Relaxed structures from a DFT study of these cases:
- MoO2Cl2 adsorbed on a full inhibitor layer of CF3COOH (bound by CF3COOH + OH* → C2O2F3* + H2O; 3.4 per nm²) on amorphous SiO2 with 4.1 OH per nm²
- the reaction O-H* + MoO2Cl2 → O-MoO2Cl* + HCl at a full inhibitor layer of CF3COOH (bound by CF3COOH + OH* → C2O2F3* + H2O; 3.4 per nm²) on amorphous SiO2 with 4.1 OH per nm²
- the reaction [C2F3O2]* + MoO2Cl2 → Cl* + [C2F3O2]MoO2Cl at a full inhibitor layer of CF3COOH (bound by CF3COOH + OH* → C2O2F3* + H2O; 3.4 per nm²) on amorphous SiO2 with 4.1 OH per nm²
- MoO2Cl2 adsorbed on a full inhibitor layer of CF3COOH (bound by CF3COOH + OH* → C2O2F3* + H2O; 3.4 per nm²), less one molecule per cell, on amorphous SiO2 with 4.1 OH per nm²
- the reaction O-H* + MoO2Cl2 → O-MoO2Cl* + HCl at a full inhibitor layer of CF3COOH (bound by CF3COOH + OH* → C2O2F3* + H2O; 3.4 per nm²), less one molecule per cell, on amorphous SiO2 with 4.1 OH per nm²
- the reaction [C2F3O2]* + MoO2Cl2 → Cl* + [C2F3O2]MoO2Cl at a full inhibitor layer of CF3COOH (bound by CF3COOH + OH* → C2O2F3* + H2O; 3.4 per nm²), less one molecule per cell, on amorphous SiO2 with 4.1 OH per nm²

They can include metastable forms and reference structures, such as a clean host or a free molecule. Learned potentials proposed many of the starting structures, and made any amorphous part.

A slab (C10Cl2F15H7MoO67Si29), relaxed in r2SCAN+rVV10 with the first 34 atoms held:
131
Lattice="12.0481 0 0 -0.1842 12.0409 0 0 0 27.5" pbc="T T F"
H 6.495 8.504 6
H 1.397 2.37 6.221
H 5.891 4.253 6.189
H 11.44 11.547 6.235
O 0.269 11.591 6.618
O 0.771 2.226 6.933
O 8.161 3.645 7.092
H 10.633 4.226 7.212
Si 6.606 3.958 7.436
Si 6.571 8.685 7.449
Si 0.771 0.764 7.654
O 7.192 10.182 7.743
H 2.94 4.14 7.884
Si 9.444 3.98 8.027
O 5.941 2.668 8.148
O 7.549 7.546 8.092
O 5.076 8.57 8.086
O 2.237 0.405 8.21
O 6.488 5.182 8.481
O 9.145 0.083 8.704
O 11.695 0.874 8.784
O 9.067 5.368 8.81
O 3.884 10.753 8.875
O 9.703 2.679 8.951
Si 7.654 6.183 8.968
Si 7.948 10.878 9
Si 3.326 0.06 9.347
Si 10.2 1.178 9.301
Si 4.285 9.267 9.312
O 8.806 9.659 9.647
O 2.968 8.441 9.835
O 6.863 11.426 10.101
O 5.329 9.28 10.562
O 2.308 11.819 10.685
Si 3.009 4.304 9.326
O 2.998 5.898 9.461
O 4.467 1.167 9.657
Si 5.347 2.521 9.652
O 4.38 3.757 9.984
O 1.806 3.583 10.136
O 7.325 6.447 10.523
Si 2.835 7.024 10.579
O 6.534 2.628 10.758
O 10.326 1.118 10.909
Si 9.188 9.488 11.225
O 1.391 6.778 11.285
O 11.738 3.304 11.522
O 10.654 10.05 11.524
O 4.122 7.031 11.58
O 9.025 3.205 11.737
Si 1.312 3.32 11.659
O 9.014 7.973 11.743
Si 7.1 11.497 11.707
Si 10.45 2.414 11.886
Si 4.974 8.387 11.921
Si 7.59 2.471 11.961
Si 7.686 7.068 11.961
Si 1.999 0.291 12.135
O 7.908 0.89 12.094
O 8.157 10.367 12.095
O 1.961 1.928 12.211
O 0.302 11.843 12.316
O 6.409 7.917 12.516
O 1.723 4.58 12.621
O 5.847 11.292 12.715
Si 1.185 6.115 12.765
Si 11.384 10.675 12.826
O 4.012 9.238 12.898
O 8.043 5.903 13.021
O 2.756 11.591 13.224
O 10.71 1.926 13.398
O 7.037 2.89 13.436
O 11.723 6.056 13.4
O 0.162 9.424 13.419
O 1.895 7.254 13.688
O 10.313 11.376 13.857
Si 3.347 10.271 13.964
Si 5.869 11.383 14.348
Si 10.214 0.82 14.437
Si 1.107 8.516 14.37
Si 8.533 5.613 14.523
F 4.538 5.678 14.593
O 9.11 4.117 14.716
O 6.144 0.871 14.797
Si 7.295 1.984 14.758
O 8.699 1.181 14.868
Si 11.291 6.488 14.918
O 2.265 9.501 14.891
O 7.219 10.562 14.853
O 4.535 10.747 14.942
O 9.695 6.645 14.978
O 0.939 0.053 15.299
F 9.363 9.212 15.279
O 0.057 7.808 15.401
O 7.184 5.738 15.485
H 9.396 3.98 15.643
C 6.341 6.76 15.614
O 6.614 7.922 15.572
O 1.816 5.043 15.659
C 4.893 6.242 15.759
O 11.038 1.028 15.873
F 4.322 2.584 16.038
F 4.059 7.236 16.029
C 0.195 0.529 16.11
O 7.09 2.878 16.126
O 11.661 5.329 16.051
C 7.504 10.443 16.152
C 0.874 5.051 16.396
C 8.861 9.746 16.386
F 4.796 5.32 16.724
F 9.735 10.682 16.824
O 6.858 10.869 17.062
C 4.942 2.299 17.188
C 6.366 2.921 17.223
F 5.026 0.975 17.323
F 8.766 8.81 17.323
O 9.326 4.231 17.416
C 0.604 0.614 17.599
F 1.64 1.459 17.712
C 0.976 4.798 17.914
F 0.813 11.449 18.01
F 4.231 2.781 18.194
O 6.748 3.432 18.244
F 2.201 4.424 18.246
F 0.112 3.852 18.3
F 11.667 1.036 18.384
F 0.684 5.936 18.554
Cl 7.18 6.256 18.927
Mo 8.783 4.649 18.969
O 10.043 5.527 19.627
Cl 8.73 2.871 20.359

A slab (C10Cl2F15H7MoO67Si29), relaxed in r2SCAN+rVV10 with the first 34 atoms held:
131
Lattice="12.0481 0 0 -0.1842 12.0409 0 0 0 27.5" pbc="T T F"
H 6.495 8.504 6
H 1.397 2.37 6.221
H 5.891 4.253 6.189
H 11.44 11.547 6.235
O 0.269 11.591 6.618
O 0.771 2.226 6.933
O 8.161 3.645 7.092
H 10.633 4.226 7.212
Si 6.606 3.958 7.436
Si 6.571 8.685 7.449
Si 0.771 0.764 7.654
O 7.192 10.182 7.743
H 2.94 4.14 7.884
Si 9.444 3.98 8.027
O 5.941 2.668 8.148
O 7.549 7.546 8.092
O 5.076 8.57 8.086
O 2.237 0.405 8.21
O 6.488 5.182 8.481
O 9.145 0.083 8.704
O 11.695 0.874 8.784
O 9.067 5.368 8.81
O 3.884 10.753 8.875
O 9.703 2.679 8.951
Si 7.654 6.183 8.968
Si 7.948 10.878 9
Si 3.326 0.06 9.347
Si 10.2 1.178 9.301
Si 4.285 9.267 9.312
O 8.806 9.659 9.647
O 2.968 8.441 9.835
O 6.863 11.426 10.101
O 5.329 9.28 10.562
O 2.308 11.819 10.685
Si 3.008 4.297 9.328
O 3.003 5.893 9.459
O 4.471 1.164 9.656
Si 5.353 2.518 9.658
O 4.379 3.751 9.987
O 1.8 3.577 10.136
O 7.314 6.454 10.516
Si 2.841 7.02 10.574
O 6.532 2.625 10.779
O 10.337 1.113 10.908
Si 9.193 9.482 11.218
O 1.401 6.772 11.284
O 10.67 10.022 11.495
O 11.74 3.292 11.558
O 4.13 7.03 11.574
Si 1.315 3.312 11.663
O 9.02 7.967 11.731
Si 7.106 11.494 11.71
O 9.032 3.186 11.761
Si 10.456 2.389 11.913
Si 7.685 7.076 11.949
Si 4.977 8.385 11.92
Si 7.595 2.457 11.982
Si 2.001 0.285 12.137
O 7.931 0.879 12.083
O 8.164 10.359 12.094
O 1.962 1.918 12.211
O 0.313 11.81 12.314
O 6.416 7.927 12.511
O 1.745 4.572 12.615
O 5.868 11.318 12.745
Si 1.212 6.107 12.765
Si 11.402 10.63 12.8
O 4.022 9.235 12.903
O 8.049 5.906 12.994
O 2.767 11.584 13.214
O 10.725 1.865 13.415
O 11.749 6.047 13.399
O 0.172 9.379 13.403
O 7.048 2.841 13.47
O 1.927 7.249 13.68
O 10.331 11.306 13.84
Si 3.349 10.269 13.961
Si 10.23 0.741 14.441
F 4.585 5.69 14.373
Si 1.126 8.493 14.369
Si 5.862 11.397 14.378
Si 8.592 5.6 14.47
O 9.233 4.128 14.557
Si 7.336 1.954 14.804
O 6.156 0.864 14.895
O 8.716 1.111 14.857
Si 11.31 6.474 14.913
O 2.259 9.508 14.889
O 7.195 10.525 14.893
O 4.523 10.753 14.947
O 9.715 6.664 14.955
O 1.072 0.411 15.224
O 0.089 7.779 15.41
H 9.513 3.835 15.451
O 1.764 5.026 15.525
O 7.256 5.641 15.457
O 6.587 7.795 15.528
F 9.365 9.24 15.452
C 4.919 6.061 15.624
C 6.359 6.623 15.559
O 11.013 0.816 15.904
O 11.626 5.262 16.023
F 4.072 6.998 16.031
C 0.229 0.449 16.076
O 7.116 2.849 16.175
C 0.82 4.824 16.233
C 7.358 10.304 16.188
F 4.818 4.999 16.419
C 8.722 9.673 16.532
O 6.574 10.618 17.042
C 7.928 3.239 17.141
O 9.125 3.352 17.076
F 9.476 10.629 17.105
F 0.102 2.92 17.426
F 8.586 8.674 17.393
C 0.902 3.997 17.532
F 0.435 10.675 17.483
C 0.348 12.018 17.517
F 2.142 3.587 17.746
F 1.704 0.462 17.922
O 7.78 0.798 18.268
F 6.949 5.028 18.295
F 11.641 0.316 18.39
C 7.168 3.704 18.406
F 5.991 3.1 18.555
F 0.492 4.721 18.573
Cl 4.598 11.583 19.107
Mo 6.815 11.875 19.42
F 7.908 3.499 19.485
O 7.704 10.473 19.651
Cl 7.11 0.953 21.359

A slab (C10Cl2F15H7MoO67Si29), relaxed in r2SCAN+rVV10 with the first 34 atoms held:
131
Lattice="12.0481 0 0 -0.1842 12.0409 0 0 0 27.5" pbc="T T F"
H 6.495 8.504 6
H 1.397 2.37 6.221
H 5.891 4.253 6.189
H 11.44 11.547 6.235
O 0.269 11.591 6.618
O 0.771 2.226 6.933
O 8.161 3.645 7.092
H 10.633 4.226 7.212
Si 6.606 3.958 7.436
Si 6.571 8.685 7.449
Si 0.771 0.764 7.654
O 7.192 10.182 7.743
H 2.94 4.14 7.884
Si 9.444 3.98 8.027
O 5.941 2.668 8.148
O 7.549 7.546 8.092
O 5.076 8.57 8.086
O 2.237 0.405 8.21
O 6.488 5.182 8.481
O 9.145 0.083 8.704
O 11.695 0.874 8.784
O 9.067 5.368 8.81
O 3.884 10.753 8.875
O 9.703 2.679 8.951
Si 7.654 6.183 8.968
Si 7.948 10.878 9
Si 3.326 0.06 9.347
Si 10.2 1.178 9.301
Si 4.285 9.267 9.312
O 8.806 9.659 9.647
O 2.968 8.441 9.835
O 6.863 11.426 10.101
O 5.329 9.28 10.562
O 2.308 11.819 10.685
Si 3.005 4.302 9.327
O 3.004 5.897 9.459
O 4.472 1.164 9.659
Si 5.35 2.52 9.655
O 4.375 3.751 9.986
O 1.797 3.588 10.138
O 7.33 6.44 10.523
Si 2.839 7.022 10.577
O 6.534 2.635 10.769
O 10.336 1.115 10.909
Si 9.202 9.479 11.215
O 1.399 6.77 11.287
O 10.683 10.017 11.48
O 11.741 3.297 11.558
O 4.126 7.031 11.578
Si 1.316 3.319 11.665
O 9.024 7.966 11.735
Si 7.115 11.492 11.711
O 9.034 3.193 11.758
Si 10.457 2.395 11.911
Si 4.975 8.388 11.919
Si 7.595 2.468 11.971
Si 7.69 7.073 11.956
Si 2.006 0.291 12.136
O 7.918 0.888 12.082
O 8.185 10.369 12.094
O 1.965 1.924 12.206
O 0.319 11.813 12.317
O 6.419 7.934 12.491
O 1.744 4.575 12.624
Si 1.212 6.112 12.772
Si 11.404 10.631 12.788
O 5.891 11.29 12.758
O 4.02 9.24 12.901
O 8.038 5.921 13.03
O 2.776 11.596 13.214
O 10.72 1.875 13.415
O 11.751 6.052 13.413
O 0.166 9.382 13.405
O 7.045 2.864 13.455
O 1.927 7.26 13.68
O 10.324 11.312 13.815
Si 3.352 10.276 13.958
Si 10.22 0.74 14.426
Si 1.127 8.503 14.37
Si 5.867 11.397 14.388
Si 8.581 5.625 14.511
F 4.584 5.667 14.486
O 9.204 4.144 14.616
O 8.707 1.119 14.845
Si 7.327 1.962 14.776
O 6.141 0.88 14.863
Si 11.315 6.486 14.926
O 2.255 9.526 14.885
O 4.525 10.756 14.948
O 9.721 6.683 14.971
O 7.201 10.586 14.977
O 1.067 0.482 15.211
O 6.649 7.836 15.265
O 0.096 7.79 15.418
H 9.472 3.862 15.517
O 7.261 5.687 15.528
C 6.388 6.696 15.511
F 9.415 9.323 15.481
O 1.774 5.066 15.554
C 4.938 6.192 15.678
O 10.993 0.791 15.898
O 11.631 5.276 16.04
F 4.115 7.198 15.954
C 0.222 0.466 16.061
O 7.132 2.812 16.178
C 7.292 10.149 16.225
C 0.826 4.844 16.251
F 4.819 5.252 16.605
C 8.708 9.637 16.561
O 9.115 3.304 17.141
O 6.435 10.217 17.062
C 7.943 3.042 17.199
F 9.347 10.643 17.195
F 0.102 2.918 17.404
F 8.665 8.591 17.375
F 0.37 10.652 17.428
C 0.905 3.992 17.533
C 0.346 11.997 17.487
F 2.143 3.574 17.74
F 1.727 0.382 17.88
O 6.071 7.549 18.159
Cl 3.643 9.754 18.246
F 11.669 0.319 18.383
C 7.185 2.918 18.54
F 6.133 3.736 18.561
F 0.494 4.695 18.587
F 6.751 1.655 18.668
Mo 5.445 8.752 19.162
F 7.983 3.205 19.556
Cl 7.052 10.037 20.101
O 4.807 7.922 20.465

A slab (C10F15H7O65Si29), relaxed in r2SCAN+rVV10 with the first 34 atoms held:
126
Lattice="12.0481 0 0 -0.1842 12.0409 0 0 0 27.5" pbc="T T F"
H 6.495 8.504 6
H 1.397 2.37 6.221
H 5.891 4.253 6.189
H 11.44 11.547 6.235
O 0.269 11.591 6.618
O 0.771 2.226 6.933
O 8.161 3.645 7.092
H 10.633 4.226 7.212
Si 6.606 3.958 7.436
Si 6.571 8.685 7.449
Si 0.771 0.764 7.654
O 7.192 10.182 7.743
H 2.94 4.14 7.884
Si 9.444 3.98 8.027
O 5.941 2.668 8.148
O 7.549 7.546 8.092
O 5.076 8.57 8.086
O 2.237 0.405 8.21
O 6.488 5.182 8.481
O 9.145 0.083 8.704
O 11.695 0.874 8.784
O 9.067 5.368 8.81
O 3.884 10.753 8.875
O 9.703 2.679 8.951
Si 7.654 6.183 8.968
Si 7.948 10.878 9
Si 3.326 0.06 9.347
Si 10.2 1.178 9.301
Si 4.285 9.267 9.312
O 8.806 9.659 9.647
O 2.968 8.441 9.835
O 6.863 11.426 10.101
O 5.329 9.28 10.562
O 2.308 11.819 10.685
Si 3.007 4.299 9.327
O 3.002 5.895 9.459
O 4.47 1.165 9.656
Si 5.35 2.52 9.655
O 4.378 3.753 9.986
O 1.8 3.579 10.135
O 7.321 6.448 10.52
Si 2.841 7.022 10.576
O 6.535 2.631 10.767
O 10.335 1.112 10.908
Si 9.196 9.483 11.218
O 1.399 6.772 11.284
O 10.675 10.019 11.496
O 11.742 3.293 11.553
O 4.129 7.031 11.576
O 9.036 3.192 11.747
Si 1.317 3.313 11.662
O 9.018 7.968 11.733
Si 7.106 11.493 11.711
Si 10.456 2.393 11.907
Si 4.975 8.388 11.922
Si 7.597 2.467 11.968
Si 7.685 7.075 11.954
Si 2.002 0.286 12.137
O 7.917 0.886 12.087
O 8.175 10.369 12.093
O 1.963 1.92 12.209
O 0.313 11.812 12.315
O 6.415 7.929 12.51
O 1.745 4.574 12.614
O 5.871 11.295 12.743
Si 1.212 6.109 12.766
Si 11.399 10.634 12.802
O 4.019 9.235 12.905
O 8.042 5.916 13.015
O 2.769 11.586 13.214
O 10.715 1.876 13.412
O 11.75 6.049 13.402
O 0.167 9.386 13.414
O 7.052 2.873 13.45
O 1.926 7.256 13.678
O 10.326 11.315 13.838
Si 3.353 10.273 13.963
Si 10.22 0.751 14.436
F 4.596 5.657 14.448
Si 1.127 8.499 14.372
Si 5.868 11.399 14.378
Si 8.583 5.614 14.494
O 9.204 4.131 14.592
O 6.137 0.888 14.836
Si 7.323 1.966 14.771
O 8.706 1.127 14.856
Si 11.315 6.477 14.917
O 2.261 9.513 14.891
O 7.198 10.561 14.921
O 4.528 10.757 14.949
O 9.721 6.668 14.964
O 1.067 0.477 15.197
O 0.095 7.779 15.415
H 9.495 3.845 15.482
O 1.768 5.033 15.52
O 7.257 5.673 15.495
O 6.603 7.834 15.527
F 9.347 9.25 15.507
C 6.366 6.666 15.582
C 4.927 6.108 15.672
O 11.006 0.829 15.899
O 11.631 5.262 16.026
F 4.076 7.066 16.019
C 0.231 0.487 16.057
O 7.081 2.836 16.159
C 0.827 4.826 16.23
C 7.391 10.431 16.238
F 4.83 5.099 16.536
C 8.722 9.729 16.578
C 7.87 3.204 17.149
O 9.069 3.313 17.118
F 9.53 10.643 17.15
O 6.682 10.858 17.099
F 0.092 2.943 17.448
F 0.468 10.705 17.444
C 0.559 0.005 17.489
C 0.918 4.003 17.53
F 8.533 8.745 17.452
F 2.152 3.567 17.722
F 1.731 0.495 17.881
F 11.677 0.332 18.379
F 5.853 3.081 18.436
C 7.083 3.579 18.429
F 7.006 4.918 18.495
F 0.544 4.742 18.575
F 7.737 3.141 19.499

A slab (C10Cl2F15H7MoO67Si29), relaxed in r2SCAN+rVV10 with the first 34 atoms held:
131
Lattice="12.0481 0 0 -0.1842 12.0409 0 0 0 27.5" pbc="T T F"
H 6.495 8.504 6
H 1.397 2.37 6.221
H 5.891 4.253 6.189
H 11.44 11.547 6.235
O 0.269 11.591 6.618
O 0.771 2.226 6.933
O 8.161 3.645 7.092
H 10.633 4.226 7.212
Si 6.606 3.958 7.436
Si 6.571 8.685 7.449
Si 0.771 0.764 7.654
O 7.192 10.182 7.743
H 2.94 4.14 7.884
Si 9.444 3.98 8.027
O 5.941 2.668 8.148
O 7.549 7.546 8.092
O 5.076 8.57 8.086
O 2.237 0.405 8.21
O 6.488 5.182 8.481
O 9.145 0.083 8.704
O 11.695 0.874 8.784
O 9.067 5.368 8.81
O 3.884 10.753 8.875
O 9.703 2.679 8.951
Si 7.654 6.183 8.968
Si 7.948 10.878 9
Si 3.326 0.06 9.347
Si 10.2 1.178 9.301
Si 4.285 9.267 9.312
O 8.806 9.659 9.647
O 2.968 8.441 9.835
O 6.863 11.426 10.101
O 5.329 9.28 10.562
O 2.308 11.819 10.685
Si 3.013 4.304 9.32
O 3.052 5.9 9.426
O 4.477 1.16 9.659
Si 5.352 2.519 9.659
O 4.371 3.744 9.989
O 1.793 3.612 10.132
O 7.332 6.404 10.548
Si 2.844 7.012 10.548
O 6.523 2.654 10.791
O 10.313 1.096 10.913
O 1.38 6.747 11.192
Si 9.201 9.462 11.214
O 11.735 3.269 11.538
O 10.696 9.968 11.473
O 4.11 7.03 11.576
O 9.04 3.199 11.715
Si 1.307 3.327 11.654
O 8.973 7.959 11.746
Si 7.118 11.483 11.707
Si 10.446 2.385 11.898
Si 4.936 8.403 11.914
Si 7.601 2.492 11.98
Si 7.636 7.069 11.987
Si 1.987 0.301 12.126
O 7.857 0.898 12.118
O 8.226 10.399 12.086
O 1.962 1.935 12.196
O 0.289 11.834 12.269
O 6.375 7.966 12.506
O 1.69 4.597 12.61
Si 1.153 6.14 12.687
O 5.893 11.174 12.719
Si 11.391 10.645 12.766
O 3.958 9.26 12.862
O 7.9 6.016 13.204
O 2.739 11.606 13.217
O 11.675 6.142 13.264
O 10.652 1.917 13.433
O 0.166 9.433 13.428
O 7.187 2.946 13.496
O 1.878 7.285 13.581
O 10.289 11.332 13.764
Si 3.321 10.284 13.949
Si 1.123 8.506 14.349
Si 5.854 11.363 14.338
Si 10.195 0.738 14.425
O 6.094 0.889 14.636
F 4.143 6.955 14.715
O 9.706 7.051 14.748
Si 7.3 1.925 14.752
Si 8.243 6.372 14.755
Si 11.226 6.583 14.773
O 8.686 1.099 14.884
O 2.261 9.502 14.89
O 4.512 10.75 14.923
F 5.664 5.443 14.96
O 7.177 10.589 15.013
O 1.033 0.365 15.104
O 7.25 7.59 15.284
O 0.119 7.753 15.382
F 4.329 2.984 15.537
O 1.524 4.972 15.544
C 5.069 6.498 15.562
O 11.341 5.233 15.745
O 11.004 0.742 15.877
O 8.224 5.212 15.866
C 6.051 7.655 15.857
C 0.228 0.37 15.991
F 9.472 9.714 15.961
C 0.475 4.713 16.06
O 7.132 2.723 16.172
C 7.339 10.75 16.328
O 5.669 8.587 16.494
F 4.476 6.076 16.664
C 4.749 2.72 16.789
C 6.2 3.255 16.931
C 8.62 10.109 16.91
F 4.677 1.41 16.988
O 6.609 11.395 17.028
F 1.235 2.728 17.084
C 0.352 3.722 17.235
F 11.178 3.189 17.305
F 0.078 10.566 17.407
C 0.381 11.878 17.4
F 3.959 3.339 17.646
F 1.677 12.013 17.646
O 6.437 4.155 17.693
F 8.314 9.07 17.677
F 9.228 11.03 17.666
Mo 8.432 5.516 17.788
O 9.85 6.423 17.768
O 7.274 6.609 18.313
F 11.917 0.439 18.357
F 0.611 4.355 18.377
H 6.698 0.245 18.73
Cl 8.903 3.967 19.368
Cl 6.61 1.214 19.578

A slab (C10ClF15H6MoO67Si29), relaxed in r2SCAN+rVV10 with the first 34 atoms held:
129
Lattice="12.0481 0 0 -0.1842 12.0409 0 0 0 27.5" pbc="T T F"
H 6.495 8.504 6
H 1.397 2.37 6.221
H 5.891 4.253 6.189
H 11.44 11.547 6.235
O 0.269 11.591 6.618
O 0.771 2.226 6.933
O 8.161 3.645 7.092
H 10.633 4.226 7.212
Si 6.606 3.958 7.436
Si 6.571 8.685 7.449
Si 0.771 0.764 7.654
O 7.192 10.182 7.743
H 2.94 4.14 7.884
Si 9.444 3.98 8.027
O 5.941 2.668 8.148
O 7.549 7.546 8.092
O 5.076 8.57 8.086
O 2.237 0.405 8.21
O 6.488 5.182 8.481
O 9.145 0.083 8.704
O 11.695 0.874 8.784
O 9.067 5.368 8.81
O 3.884 10.753 8.875
O 9.703 2.679 8.951
Si 7.654 6.183 8.968
Si 7.948 10.878 9
Si 3.326 0.06 9.347
Si 10.2 1.178 9.301
Si 4.285 9.267 9.312
O 8.806 9.659 9.647
O 2.968 8.441 9.835
O 6.863 11.426 10.101
O 5.329 9.28 10.562
O 2.308 11.819 10.685
Si 3.015 4.305 9.32
O 3.059 5.901 9.424
O 4.477 1.16 9.659
Si 5.351 2.518 9.657
O 4.371 3.742 9.991
O 1.794 3.616 10.133
O 7.334 6.405 10.549
Si 2.846 7.012 10.547
O 6.528 2.652 10.78
O 10.311 1.095 10.913
O 1.379 6.743 11.182
Si 9.205 9.462 11.213
O 11.733 3.267 11.533
O 10.698 9.97 11.474
O 4.109 7.031 11.578
O 9.04 3.196 11.719
Si 1.305 3.328 11.654
O 8.974 7.96 11.747
Si 7.117 11.477 11.708
Si 10.447 2.383 11.9
Si 4.934 8.407 11.915
Si 7.599 2.489 11.972
Si 7.635 7.072 11.989
Si 1.987 0.301 12.126
O 7.852 0.896 12.119
O 8.23 10.399 12.084
O 1.96 1.937 12.198
O 0.288 11.838 12.267
O 6.373 7.969 12.506
O 1.679 4.6 12.612
Si 1.145 6.145 12.679
O 5.9 11.156 12.726
Si 11.386 10.653 12.769
O 3.949 9.268 12.851
O 7.898 6.025 13.212
O 2.74 11.614 13.223
O 11.663 6.154 13.251
O 10.661 1.92 13.436
O 0.156 9.441 13.437
O 7.165 2.949 13.48
O 1.869 7.29 13.571
O 10.273 11.342 13.755
Si 3.321 10.286 13.95
Si 1.119 8.51 14.347
Si 5.866 11.346 14.348
Si 10.184 0.744 14.425
O 6.085 0.879 14.622
Si 7.279 1.926 14.733
F 4.172 7.016 14.673
Si 8.236 6.376 14.765
Si 11.225 6.584 14.766
O 9.703 7.047 14.773
O 8.678 1.127 14.88
O 2.264 9.496 14.888
O 4.517 10.736 14.925
F 5.629 5.456 14.994
O 7.182 10.591 15.035
O 0.971 0.174 15.125
O 7.245 7.589 15.3
F 4.286 2.897 15.393
O 0.118 7.752 15.379
O 1.536 4.997 15.526
C 5.047 6.537 15.563
O 11.349 5.224 15.724
O 10.981 0.742 15.886
O 8.213 5.201 15.863
C 6.053 7.666 15.887
C 0.178 0.292 16.016
C 0.487 4.713 16.032
F 9.501 9.757 15.952
O 7.074 2.746 16.138
C 7.375 10.799 16.352
O 5.691 8.59 16.546
F 4.395 6.147 16.642
C 4.668 2.733 16.67
C 6.109 3.282 16.848
F 1.182 2.639 16.901
C 8.642 10.111 16.917
F 4.615 1.44 16.975
O 6.698 11.497 17.045
C 0.388 3.685 17.177
F 11.193 3.231 17.34
F 3.839 3.4 17.454
F 0.044 10.56 17.526
C 0.328 11.872 17.452
O 6.316 4.17 17.633
F 8.326 9.03 17.622
F 9.257 10.977 17.726
F 1.624 12.035 17.693
Mo 8.416 5.389 17.793
O 9.897 6.181 17.875
F 0.798 4.241 18.313
F 11.858 0.475 18.378
O 7.331 6.532 18.362
Cl 8.734 3.687 19.264

A slab (C10F15H7O65Si29), relaxed in r2SCAN+rVV10 with the first 34 atoms held:
126
Lattice="12.0481 0 0 -0.1842 12.0409 0 0 0 27.5" pbc="T T F"
H 6.495 8.504 6
H 1.397 2.37 6.221
H 5.891 4.253 6.189
H 11.44 11.547 6.235
O 0.269 11.591 6.618
O 0.771 2.226 6.933
O 8.161 3.645 7.092
H 10.633 4.226 7.212
Si 6.606 3.958 7.436
Si 6.571 8.685 7.449
Si 0.771 0.764 7.654
O 7.192 10.182 7.743
H 2.94 4.14 7.884
Si 9.444 3.98 8.027
O 5.941 2.668 8.148
O 7.549 7.546 8.092
O 5.076 8.57 8.086
O 2.237 0.405 8.21
O 6.488 5.182 8.481
O 9.145 0.083 8.704
O 11.695 0.874 8.784
O 9.067 5.368 8.81
O 3.884 10.753 8.875
O 9.703 2.679 8.951
Si 7.654 6.183 8.968
Si 7.948 10.878 9
Si 3.326 0.06 9.347
Si 10.2 1.178 9.301
Si 4.285 9.267 9.312
O 8.806 9.659 9.647
O 2.968 8.441 9.835
O 6.863 11.426 10.101
O 5.329 9.28 10.562
O 2.308 11.819 10.685
Si 2.996 4.297 9.333
O 2.977 5.891 9.485
O 4.471 1.165 9.659
Si 5.348 2.523 9.654
O 4.372 3.753 9.982
O 1.795 3.577 10.152
O 7.301 6.466 10.512
Si 2.842 7.03 10.591
O 6.538 2.645 10.757
O 10.337 1.103 10.906
Si 9.213 9.479 11.211
O 1.404 6.818 11.322
O 10.702 9.993 11.478
O 11.745 3.28 11.577
O 4.131 7.042 11.589
O 9.047 3.189 11.735
Si 1.318 3.311 11.683
O 9.013 7.969 11.728
Si 7.121 11.485 11.711
Si 10.457 2.379 11.911
Si 7.673 7.084 11.946
Si 4.977 8.399 11.929
Si 7.604 2.473 11.951
Si 2.003 0.289 12.136
O 7.906 0.888 12.07
O 8.21 10.381 12.092
O 1.977 1.921 12.222
O 0.308 11.828 12.305
O 6.418 7.95 12.527
O 1.739 4.583 12.627
Si 1.197 6.111 12.775
Si 11.43 10.616 12.78
O 5.913 11.243 12.771
O 4.014 9.248 12.906
O 8.027 5.914 12.991
O 2.754 11.588 13.227
O 0.251 9.378 13.346
O 10.691 1.835 13.408
O 7.085 2.875 13.438
O 11.736 6.059 13.412
O 1.926 7.181 13.767
O 10.333 11.263 13.817
Si 3.347 10.277 13.972
Si 10.208 0.696 14.416
O 5.45 5.261 14.435
Si 1.139 8.491 14.373
Si 5.868 11.399 14.397
Si 8.553 5.678 14.483
O 9.191 4.205 14.597
Si 7.328 1.95 14.743
O 6.115 0.903 14.795
O 8.684 1.065 14.823
Si 11.272 6.528 14.908
O 9.681 6.766 14.915
O 2.283 9.485 14.905
O 4.516 10.775 14.96
O 7.134 10.528 15.063
O 0.959 0.064 15.305
O 0.447 3.469 15.288
C 5.987 5.883 15.298
O 0.042 7.845 15.389
H 9.49 3.894 15.472
O 7.303 5.949 15.549
F 5.259 8.063 15.75
O 10.959 0.8 15.897
F 9.6 9.767 16.046
C 0.151 0.383 16.129
O 7.117 2.844 16.124
C 0.309 4.298 16.136
O 11.599 5.393 16.063
F 3.927 6.447 16.315
C 5.203 6.811 16.254
C 7.426 10.68 16.362
F 8.035 8.424 16.726
C 8.505 9.673 16.818
C 7.908 3.198 17.118
O 9.109 3.278 17.097
O 6.94 11.475 17.109
C 0.997 4.236 17.518
F 5.707 6.837 17.483
C 0.413 0.267 17.645
F 1.815 3.192 17.586
F 1.712 5.353 17.709
F 1.712 0.219 17.897
F 5.901 4.046 18.074
F 8.854 9.907 18.073
F 11.711 11.165 18.074
F 11.917 1.279 18.322
C 7.093 3.532 18.39
F 0.088 4.146 18.491
F 6.903 2.411 19.09
F 7.754 4.405 19.138
